Relaxed structures: P4/nmm TaMoN(001) on F-43m CdSe(100)

4 cells of TaMoN(001) on 2 of CdSe(100), with [010] along [001]; the film is strained by −0.5% and −0.5% in the plane and +0.5% along its normal. The learned potential PET-MAD placed the film on the substrate, for up to three pairs of terminations. DFT then relaxed up to 6 Å on each side of the interface, with the rest of the substrate held and the rest of the film rigid, and the same atoms of each slab alone.

The interface (16 Cd, 16 Mo, 16 N, 16 Se and 16 Ta atoms), relaxed in r2SCAN+rVV10:
80
Lattice="4.3211 4.3211 0 -4.3211 4.3211 0 0 0 51.2" pbc="T T F"
Cd 4.313 4.314 6.642
Se -1.885 4.318 6.76
Se 1.869 4.32 6.76
Cd 2.156 2.158 8.316
Cd 2.156 6.48 8.32
Se -0.004 2.148 9.867
Se -0.006 6.495 9.867
Cd 0 0 11.384
Cd 0 4.321 11.384
Se -2.16 4.321 12.912
Se 2.16 4.321 12.912
Cd -2.161 2.161 14.439
Cd 2.161 2.161 14.439
Se 0 2.161 15.967
Se 0 6.482 15.967
Cd 0 0 17.495
Cd 0 4.321 17.495
Se -2.16 4.321 19.023
Se 2.16 4.321 19.023
Cd -2.161 2.161 20.55
Cd 2.161 2.161 20.55
Se 0 2.161 22.078
Se 0 6.482 22.078
Cd 0 0 23.606
Cd 0 4.321 23.606
Se -2.144 4.317 25.167
Se 2.144 4.317 25.166
Cd -2.16 6.48 26.693
Cd 2.162 6.474 26.693
Se 0.004 1.801 28.253
Se 0.004 6.825 28.253
Cd -0.056 4.313 28.389
N -0.002 4.312 30.819
N -2.163 6.473 30.87
N 2.158 6.472 30.87
N -0.004 8.633 30.914
Ta -0.002 2.122 31.114
Ta -0.002 6.503 31.114
Ta -2.179 4.312 31.233
Ta 2.172 4.312 31.235
Mo -0.003 4.312 33.017
Mo -2.164 6.473 33.041
Mo 2.158 6.473 33.041
Mo -0.003 8.633 33.063
Mo -2.16 4.312 34.547
Mo 2.153 4.312 34.547
Mo -0.003 2.157 34.558
Mo -0.003 6.466 34.558
Ta -0.003 4.312 36.402
Ta -2.163 6.473 36.402
Ta 2.158 6.473 36.402
Ta -0.003 8.633 36.402
N -0.004 2.151 36.742
N -2.164 4.312 36.742
N 2.157 4.312 36.742
N -0.004 6.472 36.742
N -0.003 4.312 38.668
N -2.164 6.472 38.668
N 2.157 6.472 38.668
N -0.003 8.633 38.668
Ta -0.003 2.151 39.008
Ta -2.163 4.312 39.008
Ta 2.158 4.312 39.008
Ta -0.003 6.472 39.008
Mo -0.009 4.308 40.847
Mo -2.17 6.468 40.847
Mo 2.151 6.468 40.847
Mo -0.009 8.629 40.847
Mo -0.007 2.147 42.34
Mo -2.168 4.308 42.34
Mo 2.153 4.308 42.34
Mo -0.007 6.468 42.34
Ta -0.006 4.308 44.178
Ta -2.166 6.469 44.178
Ta 2.155 6.469 44.178
Ta -0.006 8.629 44.178
N -0.006 2.146 44.543
N -2.167 4.307 44.543
N 2.154 4.307 44.543
N -0.006 6.468 44.543

The strained slab of P4/nmm TaMoN(001) alone (16 Mo, 16 N and 16 Ta atoms), relaxed in r2SCAN+rVV10:
48
Lattice="4.3211 4.3211 0 -4.3211 4.3211 0 0 0 26.88" pbc="T T F"
N -0.003 4.313 6.555
N -2.163 6.473 6.555
N 2.158 6.473 6.555
N -0.003 8.634 6.555
Ta -0.002 2.152 6.949
Ta -2.163 4.312 6.949
Ta 2.158 4.313 6.949
Ta -0.003 6.473 6.949
Mo -0.003 4.313 8.762
Mo -2.163 6.473 8.762
Mo 2.158 6.473 8.762
Mo -0.003 8.634 8.762
Mo -0.003 2.152 10.294
Mo -2.163 4.313 10.294
Mo 2.158 4.312 10.294
Mo -0.003 6.473 10.294
Ta -0.003 4.312 12.137
Ta -2.164 6.473 12.137
Ta 2.158 6.473 12.137
Ta -0.003 8.633 12.137
N -0.004 2.151 12.477
N -2.164 4.312 12.477
N 2.157 4.312 12.477
N -0.004 6.473 12.477
N -0.003 4.312 14.403
N -2.164 6.473 14.403
N 2.157 6.473 14.403
N -0.003 8.633 14.403
Ta -0.003 2.152 14.743
Ta -2.163 4.312 14.743
Ta 2.158 4.312 14.743
Ta -0.003 6.473 14.743
Mo -0.01 4.308 16.582
Mo -2.17 6.469 16.582
Mo 2.151 6.469 16.582
Mo -0.01 8.629 16.582
Mo -0.007 2.147 18.075
Mo -2.168 4.308 18.075
Mo 2.153 4.308 18.075
Mo -0.007 6.468 18.075
Ta -0.006 4.309 19.913
Ta -2.166 6.469 19.913
Ta 2.155 6.469 19.913
Ta -0.006 8.63 19.913
N -0.006 2.147 20.278
N -2.167 4.307 20.278
N 2.154 4.307 20.278
N -0.006 6.468 20.278

The interface (16 Cd, 16 Mo, 16 N, 16 Se and 16 Ta atoms), relaxed in r2SCAN+rVV10:
80
Lattice="4.3211 4.3211 0 -4.3211 4.3211 0 0 0 53.76" pbc="T T F"
Se 2.143 4.314 6.796
Cd 2.156 2.676 8.68
Cd 2.163 5.965 8.67
Se -0.008 2.163 10.133
Se -0.001 6.483 10.126
Cd -4.298 4.322 11.673
Cd -0.021 4.327 11.676
Se -2.16 4.321 13.194
Se 2.16 4.321 13.194
Cd -2.161 2.161 14.722
Cd 2.161 2.161 14.722
Se 0 2.161 16.25
Se 0 6.482 16.25
Cd 0 0 17.777
Cd 0 4.321 17.777
Se -2.16 4.321 19.305
Se 2.16 4.321 19.305
Cd -2.161 2.161 20.833
Cd 2.161 2.161 20.833
Se 0 2.161 22.361
Se 0 6.482 22.361
Cd 0 0 23.888
Cd 0 4.321 23.888
Se -2.16 4.321 25.416
Se 2.16 4.321 25.416
Cd 2.119 2.153 26.95
Cd 2.12 6.489 26.95
Se -0.026 2.407 28.478
Se -0.027 6.239 28.477
Cd -4.138 4.323 29.32
Cd 0.677 4.327 30.541
Se -2.138 4.317 30.946
N 3.711 4.323 33.234
N 1.542 2.175 33.314
N 1.542 6.472 33.316
Ta -2.748 4.323 33.434
N -0.587 4.324 33.402
Ta 1.546 4.323 33.418
Ta -0.617 2.16 33.582
Ta -0.616 6.487 33.583
Mo 3.707 4.323 35.439
Mo 1.551 2.172 35.473
Mo -0.603 4.323 35.507
Mo 1.551 6.474 35.474
Mo -0.609 2.157 36.943
Mo -2.777 4.323 36.943
Mo -0.609 6.489 36.942
Mo 1.558 4.323 36.95
Ta 1.55 2.162 38.8
Ta -0.611 4.323 38.8
Ta 3.711 4.323 38.8
Ta 1.55 6.484 38.8
N -0.611 2.162 39.14
N -2.772 4.322 39.14
N 1.549 4.322 39.14
N -0.611 6.483 39.14
N 1.55 2.162 41.066
N -0.611 4.323 41.066
N 3.71 4.323 41.066
N 1.55 6.483 41.066
Ta -0.61 2.162 41.406
Ta -2.771 4.323 41.406
Ta 1.55 4.323 41.406
Ta -0.61 6.483 41.406
Mo 1.544 2.158 43.244
Mo -0.617 4.319 43.244
Mo 3.704 4.319 43.244
Mo 1.544 6.479 43.244
Mo -0.615 2.158 44.738
Mo -2.775 4.318 44.738
Mo 1.546 4.318 44.738
Mo -0.615 6.479 44.738
Ta 1.547 2.159 46.576
Ta -0.613 4.319 46.576
Ta 3.708 4.319 46.576
Ta 1.547 6.48 46.576
N -0.614 2.157 46.941
N -2.774 4.318 46.941
N 1.547 4.318 46.941
N -0.614 6.478 46.941
